Relaxed surfaces of Ba10As2Se7 (P21/c)

Miller indices refer to the conventional cell with roughly a = 8.2 Å, b = 39.4 Å, c = 9.4 Å, beta = 106.7°. A slab's termination, or an adsorbate's site, needn't be the most stable one. Unless it was free, the lattice is the bulk crystal's, which may come from another functional.

A (10-1) slab (16 As, 80 Ba and 56 Se atoms), relaxed in r2SCAN with the first 100 atoms held:
152
Lattice="10.5031 0 0 0 39.4035 0 0 0 32.9663" pbc="T T F"
Ba 5.385 7.886 12.223
Se 5.303 22.702 12.217
Se 5.316 36.401 12.206
Ba 5.324 11.813 12.279
Se 2.163 7.028 12.531
As 2.135 12.572 12.503
Ba 2.157 23.701 12.522
Ba 2.178 35.343 12.546
Se 9.503 24.698 12.823
Se 9.478 34.382 12.822
Ba 9.547 5.994 12.926
Ba 9.597 13.697 12.865
Ba 6.335 25.695 13.079
Ba 6.286 33.399 13.14
Se 6.379 4.996 13.183
Se 6.405 14.68 13.184
Ba 3.222 4 13.484
Ba 3.201 15.641 13.46
Se 3.216 26.729 13.475
As 3.245 32.274 13.503
Ba 0.056 31.515 13.726
Se 0.076 3.001 13.789
Se 0.064 16.699 13.8
Ba 10.497 27.588 13.783
Ba 7.429 1.994 14.11
Ba 7.423 17.702 14.114
Se 4.276 1.006 14.427
Se 4.273 18.691 14.425
As 7.733 29.565 14.388
Ba 4.498 29.526 14.625
Ba 1.127 0 14.743
Ba 1.127 19.702 14.743
Ba 8.26 9.878 14.861
As 5.024 9.839 15.098
Se 8.484 20.713 15.061
Se 8.481 38.397 15.059
Ba 5.334 21.702 15.372
Ba 5.328 37.409 15.376
Ba 2.26 11.816 15.703
Se 2.19 22.705 15.686
Se 2.178 36.403 15.697
Ba 2.198 7.889 15.759
As 9.512 7.129 15.983
Se 9.541 12.674 16.011
Ba 9.556 23.763 16.026
Ba 9.535 35.404 16.002
Ba 6.471 6.005 16.345
Se 6.352 24.723 16.302
Se 6.378 34.407 16.303
Ba 6.422 13.708 16.407
Ba 3.16 25.706 16.621
Ba 3.21 33.41 16.559
Se 3.279 5.021 16.664
Se 3.254 14.705 16.663
Ba 0.076 4.061 16.94
Ba 0.097 15.702 16.964
As 0.119 26.831 16.983
Se 0.091 32.376 16.955
Ba 7.433 27.591 17.207
Se 7.441 3.003 17.28
Se 7.454 16.701 17.269
Ba 7.372 31.517 17.263
Ba 4.298 2 17.595
Ba 4.304 17.707 17.59
Se 1.148 1.011 17.905
Se 1.151 18.696 17.907
As 4.608 29.541 17.868
Ba 1.372 29.579 18.106
Ba 8.505 0 18.223
Ba 8.505 19.702 18.223
Ba 5.134 9.824 18.341
Se 5.356 20.708 18.54
Se 5.359 38.393 18.542
As 1.898 9.863 18.578
Ba 2.203 21.696 18.857
Ba 2.209 37.404 18.852
Ba 9.638 7.886 19.184
Ba 9.576 11.813 19.24
Se 9.556 22.702 19.178
Se 9.568 36.401 19.166
Se 6.416 7.028 19.491
As 6.387 12.572 19.463
Ba 6.41 23.701 19.483
Ba 6.431 35.343 19.507
Ba 3.346 13.697 19.826
Se 3.253 24.698 19.784
Se 3.227 34.382 19.783
Ba 3.297 5.994 19.887
Ba 0.084 25.695 20.04
Se 0.128 4.996 20.143
Se 0.154 14.68 20.144
Ba 0.035 33.399 20.101
Ba 7.474 4 20.444
Ba 7.454 15.641 20.42
Se 7.469 26.729 20.436
As 7.497 32.274 20.464
Se 4.329 3.001 20.749
Ba 4.246 27.588 20.743
Ba 4.308 31.515 20.687
Se 4.316 16.699 20.761
Ba 3.861 9.834 7.904
As 0.714 9.914 8.415
Ba 8.47 7.887 8.944
Ba 8.524 11.784 8.977
Se 5.282 12.588 9.017
As 5.241 7.205 9.051
Ba 2.234 6.007 9.446
Ba 2.154 13.631 9.502
Se 9.491 14.704 9.735
Se 9.538 5.028 9.776
Ba 6.326 4.086 10.015
Ba 6.334 15.665 10.068
Se 3.207 16.676 10.326
Se 3.202 3.019 10.363
Ba 0.055 2.01 10.699
Ba 0.068 17.677 10.703
Se 7.405 1.032 10.98
Se 7.406 18.673 10.969
Ba 4.262 0.012 11.322
Ba 4.256 19.654 11.33
Ba 0.881 9.811 11.543
Se 1.111 20.7 11.601
Se 1.108 38.415 11.619
As 8.128 9.884 11.651
Ba 8.462 37.424 11.945
Ba 8.463 21.651 11.964
Ba 1.169 1.95 21.002
Ba 1.17 17.723 21.022
Se 8.523 18.713 21.347
As 1.504 29.586 21.315
Se 8.521 0.998 21.366
Ba 8.751 29.513 21.423
Ba 5.369 19.714 21.645
Ba 5.375 39.356 21.636
Se 2.227 20.734 21.986
Se 2.226 38.374 21.997
Ba 9.577 21.712 22.267
Ba 9.564 37.379 22.264
Se 6.43 22.721 22.603
Se 6.425 36.378 22.64
Ba 3.298 35.367 22.898
Ba 3.305 23.788 22.951
Se 0.094 24.73 23.19
Se 0.14 34.405 23.231
Ba 7.397 25.709 23.52
Ba 7.477 33.332 23.464
As 4.391 26.907 23.915
Se 4.35 32.29 23.949
Ba 1.162 27.589 24.022
Ba 1.107 31.486 23.989
As 8.917 29.616 24.552
Ba 5.771 29.535 25.062

A (11-1) slab (16 As, 80 Ba and 56 Se atoms), relaxed in r2SCAN with the first 103 atoms held:
152
Lattice="10.5031 0 0 -4.2524 40.0136 0 0 0 33.734" pbc="T T F"
Se 3.102 21.548 12.24
Se -0.076 37.498 12.171
Ba 1.092 14.42 12.287
Ba -3.222 36.461 12.298
Se 4.124 35.427 12.421
Ba 0.956 34.401 12.5
Ba -0.051 22.466 12.724
Se -2.163 33.314 12.709
Se 8.403 15.333 12.772
Ba 5.118 32.415 12.863
As 2.354 30.363 13.115
Ba 5.2 16.231 13.211
Se 7.302 23.401 13.215
Ba -0.882 30.36 13.356
Ba -0.245 10.312 13.588
Se 2.062 17.214 13.73
Ba 4.156 24.332 13.689
As 7.022 10.233 13.814
Ba 4.197 8.197 14.127
As 1.008 7.411 14.215
Ba -1.082 18.147 14.214
Se 0.999 25.261 14.159
Ba 8.47 6.24 14.376
Se 5.278 5.216 14.519
Ba 2.074 4.222 14.623
Ba -2.17 26.198 14.585
Se 6.271 19.067 14.691
Se 9.44 3.121 14.774
Ba 4.258 12.074 14.755
Ba 6.296 2.079 14.91
Se 3.146 1.051 15.043
Ba 0 0 15.181
Se 1.036 12.866 15.207
Ba 3.125 20.007 15.181
Se 5.215 27.148 15.155
Se 3.105 38.963 15.318
Ba -0.045 37.935 15.452
Ba 1.992 27.94 15.607
Se -3.189 36.892 15.587
Se -0.021 20.947 15.67
Ba 4.177 35.791 15.738
Ba 8.42 13.815 15.777
Se 0.973 34.797 15.843
Ba -2.219 33.774 15.985
Ba 7.333 21.867 16.148
As 5.243 32.603 16.147
Se 5.252 14.753 16.202
Ba 2.054 31.816 16.235
As -0.771 29.781 16.547
Se 4.189 22.8 16.632
Ba 2.095 15.682 16.672
Ba 6.496 29.702 16.774
Ba 7.133 9.654 17.006
Se -1.051 16.612 17.146
As 3.897 9.651 17.246
Ba 1.051 23.782 17.151
Ba 1.133 7.599 17.498
Ba 6.302 17.547 17.637
Se -2.152 24.68 17.59
Se 8.414 6.7 17.652
Se 2.127 4.586 17.941
Ba 5.295 5.613 17.862
Ba 9.473 3.552 18.064
Se 3.149 18.466 18.121
Ba 5.159 25.593 18.075
Se 6.327 2.516 18.19
Ba 1.071 11.456 18.237
Ba 3.177 1.469 18.331
Se 0.024 0.44 18.471
As 8.385 12.165 18.589
Ba 0 19.401 18.608
As 2.118 26.638 18.627
Ba 3.125 39.408 18.608
Se -0.024 38.362 18.745
Ba -3.177 37.334 18.885
Ba -1.071 27.347 18.979
Se 4.176 36.287 19.026
Ba 5.344 13.209 19.142
Se 7.354 20.337 19.095
Ba 1.03 35.25 19.152
Se -2.127 34.216 19.275
Ba 5.208 33.19 19.354
Se 2.152 14.122 19.626
Ba 4.201 21.255 19.579
Se 2.089 32.103 19.564
Ba -1.133 31.204 19.718
As 6.606 29.152 19.97
Ba -1.051 15.02 20.065
Se 1.051 22.19 20.07
Ba 3.371 29.149 20.21
Ba 4.007 9.101 20.442
Ba -2.095 23.121 20.544
Se 6.314 16.003 20.584
As 0.771 9.022 20.669
Ba 8.449 6.986 20.981
Se 5.251 24.05 21.014
As 5.26 6.2 21.069
Ba 3.171 16.936 21.068
Ba 2.219 5.029 21.231
Se 9.53 4.005 21.373
Ba 2.083 24.987 21.44
Ba 6.327 3.011 21.478
Se 0.021 17.856 21.546
Ba -0.441 13.203 8.17
Se 7.228 14.229 8.513
Ba 4.213 15.149 9.039
Se 0.968 15.859 9.297
Ba 8.356 16.932 9.918
Ba 2.842 10.743 10.235
Se 5.189 17.866 10.349
As -0.373 10.933 10.401
Se 4.215 7.903 10.76
Ba 7.382 8.786 10.861
Ba 2.042 18.752 10.875
Se 8.399 5.813 11.089
Ba 1.078 6.732 11.094
Se 2.104 3.708 11.346
Ba 5.249 4.725 11.297
Se -1.089 19.691 11.286
Ba 7.256 12.694 11.424
Se 6.299 1.653 11.633
Ba 9.449 2.654 11.569
As 4.071 13.299 11.641
Ba 3.144 0.6 11.842
Ba 6.249 20.607 11.845
Se 6.243 39.577 11.901
Ba 3.091 38.543 12.117
Se 3.177 1.88 21.579
Ba 0.032 0.873 21.708
Se 3.136 39.831 21.853
Ba 7.372 18.777 21.971
Se -0.979 25.991 22.038
Ba -0.018 38.806 21.973
Se -3.166 37.738 22.131
Ba 4.191 36.728 22.24
Ba 6.319 26.716 22.375
Se 1.041 35.679 22.4
Se 4.219 19.729 22.473
Ba -2.098 34.588 22.547
Se 5.204 33.567 22.642
Ba 2.002 32.607 22.784
Ba 1.104 20.667 22.936
As -1.024 31.391 22.948
Ba 6.301 30.615 22.999
Se -2.053 21.512 23.387
As 3.381 28.536 23.352
Ba 0.181 28.601 23.658
Ba 5.289 22.555 23.948
Se 2.123 23.605 24.459
Ba -1.142 24.183 24.776
As 6.485 25.293 25.201
Ba 3.66 26.247 25.646

A (010) slab (8 As, 40 Ba and 28 Se atoms), relaxed in r2SCAN with the first 56 atoms held:
76
Lattice="8.1569 0 0 -2.6814 8.9629 0 0 0 53.2682" pbc="T T F"
Se 4.055 3.646 12.756
Se 2.728 8.149 12.781
Ba 5.489 6.524 13.717
Ba 6.799 2.037 13.778
Se 1.359 0.416 14.775
Se 0.022 4.881 14.777
Ba 2.73 3.262 15.778
Ba 1.39 7.736 15.783
Se 5.445 1.629 16.772
Se 4.107 6.112 16.767
Ba 0 0 17.778
Ba -1.341 4.481 17.778
Se 1.368 2.851 18.788
Se 0.031 7.334 18.784
Ba 4.086 1.227 19.772
Ba 2.746 5.7 19.777
Se 5.454 4.082 20.778
Se 4.116 8.547 20.78
Ba -0.014 2.439 21.838
Ba -1.323 6.926 21.777
Se 2.747 0.814 22.774
Se 1.421 5.317 22.799
Ba 4.18 3.651 23.771
Ba 2.813 8.207 23.782
Se 5.469 6.519 24.805
As 6.77 2.028 24.907
Ba 1.41 0.466 25.664
Ba 0.085 4.866 25.666
As 2.334 3.14 27.641
Ba 3.819 6.025 27.602
As 0.994 7.622 27.616
Ba 5.16 1.544 27.655
Ba 1.426 0.384 29.591
Ba 0.07 4.948 29.593
As 5.43 6.509 30.35
Se 6.809 2.038 30.452
Ba 4.154 3.725 31.475
Ba 2.84 8.133 31.486
Se 2.762 0.835 32.458
Se 1.407 5.295 32.483
Ba -1.355 6.92 33.418
Ba 0.018 2.444 33.48
Se 5.457 4.066 34.476
Se 4.113 8.564 34.479
Ba 4.086 1.219 35.48
Ba 2.745 5.708 35.485
Se 1.372 2.852 36.473
Se 0.028 7.332 36.468
Ba 0 0 37.479
Ba -1.341 4.481 37.479
Se 5.448 1.631 38.49
Se 4.104 6.111 38.485
Ba 2.731 3.255 39.474
Ba 1.389 7.744 39.479
Se 1.362 0.399 40.48
Se 0.018 4.897 40.482
Ba 0.264 7.43 7.864
Ba 1.558 2.892 7.97
As 4.103 1.259 8.62
As 2.674 5.665 8.642
Ba 5.339 4.071 9.832
Ba 3.992 8.493 9.838
As -1.361 6.928 10.548
Se -0.041 2.421 10.685
Ba 2.696 0.784 11.719
Ba 1.339 5.306 11.721
Ba 5.441 6.515 41.445
Ba 6.801 2.032 41.491
Se 4.079 3.679 42.59
Se 2.73 8.124 42.606
Ba 2.613 0.825 43.442
Ba 1.288 5.227 43.442
As -0.042 2.428 44.505
Se -1.366 6.915 44.456
Ba 5.684 4.106 45.333
Ba 4.324 8.654 45.333

A (12-1) slab (16 As, 80 Ba and 56 Se atoms), relaxed in r2SCAN with the first 88 atoms held:
152
Lattice="10.5031 0 0 1.9984 41.7905 0 0 0 33.1251" pbc="T T F"
Se 9.352 24.057 12.243
Ba 0.947 18.653 12.328
As 4.116 30.349 12.815
Ba 6.199 24.884 12.871
Se 8.313 19.537 13.001
Ba 10.509 14.299 13.169
Ba 11.43 30.991 13.279
Se 3.049 25.725 13.509
Ba 5.169 20.379 13.632
Se 7.287 15.006 13.746
Ba 10.406 26.566 14.129
Se 2.019 21.208 14.254
Ba 4.168 15.849 14.463
As 8.605 32.609 14.552
Ba 11.368 34.675 14.64
Se 4.088 35.587 14.636
Ba 7.206 36.694 14.607
Se 7.249 27.405 14.745
Se 10.375 37.719 14.698
Ba 3.029 38.759 14.746
Ba 5.369 32.567 14.789
Se 6.175 39.803 14.791
Ba 9.325 40.858 14.824
Se 10.479 0.105 14.854
Ba 3.125 1.159 14.891
Se 6.274 2.213 14.928
Ba 9.376 22.055 14.891
Ba 9.428 3.251 14.958
Se 2.075 4.307 14.991
Ba 5.22 5.35 15.036
Ba 2.88 11.543 14.993
Se 1 16.704 15.037
Se 8.377 6.39 15.084
Se 4.162 8.523 15.146
Ba 7.384 9.435 15.142
Ba 1.043 7.416 15.175
As 10.148 11.5 15.23
Ba 4.081 28.26 15.319
Se 6.23 22.902 15.528
Ba 8.346 17.544 15.653
Se 11.465 29.103 16.036
Ba 3.08 23.731 16.15
Se 5.2 18.384 16.273
Ba 7.322 13.118 16.503
Ba 8.243 29.81 16.612
Se 10.439 24.572 16.78
Ba 2.05 19.226 16.911
As 4.133 13.76 16.967
Se 9.4 20.052 17.539
Ba 7.302 25.456 17.454
Ba 1.092 14.7 17.683
As 5.479 31.472 17.842
Ba 8.305 33.531 17.868
As 11.494 34.322 17.91
Ba 4.032 35.503 17.943
Se 4.098 26.27 18.034
Se 7.224 36.536 17.97
Ba 10.427 37.534 18.03
Ba 2.244 31.357 18.053
Se 3.062 38.645 18.061
Ba 6.206 39.696 18.099
Se 9.356 40.731 18.136
Ba 0 0 18.173
Se 3.146 1.059 18.209
Ba 6.296 2.095 18.246
Ba 6.251 20.895 18.173
Se 9.44 3.145 18.284
Ba 2.074 4.256 18.315
Ba 10.258 10.434 18.293
Se 8.403 15.521 18.311
Se 5.278 5.254 18.375
Ba 8.47 6.287 18.402
As 1.008 7.469 18.435
Ba 4.197 8.259 18.477
As 7.022 10.318 18.503
Ba 11.409 27.091 18.662
Se 3.102 21.738 18.806
Ba 5.2 16.334 18.891
Ba 10.452 22.565 19.434
As 8.369 28.031 19.378
Se 2.062 17.219 19.565
Ba 4.258 11.98 19.733
Ba 5.179 28.672 19.842
Se 7.302 23.407 20.072
Ba 9.421 18.06 20.195
Se 1.036 12.687 20.309
Ba 4.156 24.247 20.692
Se 6.271 18.889 20.817
Ba 10.049 18.314 8.101
Se 7.148 19.151 8.618
Ba 4.174 20.003 9.292
Se 11.479 20.689 9.645
Ba 2.713 15.192 10.018
As 10.325 16.196 10.333
Ba 8.32 21.585 10.45
Se 5.148 22.377 11.028
Ba 7.331 17.102 11.196
Ba 3.929 35.717 11.41
As 7.138 36.562 11.427
Ba 10.292 37.628 11.413
Ba 8.406 33.645 11.466
As 11.481 34.181 11.55
Se 2.965 38.815 11.478
Ba 6.187 39.742 11.493
Se 9.323 40.912 11.545
Ba 10.463 0.136 11.599
Se 3.112 1.237 11.61
Se 4.089 17.748 11.558
Ba 6.268 2.217 11.675
Se 9.416 3.358 11.673
Se 5.225 5.411 11.74
Ba 1.995 23.253 11.716
Ba 2.062 4.324 11.754
Ba 8.362 6.474 11.807
Se 1.055 7.571 11.843
Ba 6.102 12.615 11.778
Ba 4.266 8.427 11.902
As 7.26 9.772 11.877
Ba 10.405 10.48 12.048
As 2.883 12.846 12.035
Ba 5.125 32.459 20.983
As 2.321 30.147 21.073
Ba 11.408 34.526 21.103
Ba 9.604 30.379 21.2
Se 8.272 33.258 21.245
Ba 7.246 36.536 21.229
Se 4.093 35.39 21.259
Se 10.388 37.519 21.347
Ba 3.048 38.629 21.304
Ba 3.172 1.015 21.449
Ba 3.116 19.677 21.353
Se 6.198 39.588 21.399
Ba 9.354 40.713 21.375
Se 6.324 2.017 21.531
Ba 9.466 3.111 21.534
Ba 7.24 9.225 21.531
Se 11.56 25.184 21.469
Se 2.008 41.702 21.463
Se 2.124 4.092 21.614
Ba 5.267 5.28 21.647
Ba 1.279 7.244 21.602
As 4.297 8.473 21.612
Se 8.488 6.266 21.678
Ba 8.331 25.885 21.865
Se 10.479 20.604 22.049
Ba 7.302 21.351 22.608
Se 5.249 26.693 22.672
Ba 2.337 27.733 23.059
Se 4.119 22.281 23.373
Ba 11.409 23.014 23.84
Se 8.365 23.81 24.432
Ba 5.468 24.59 24.987
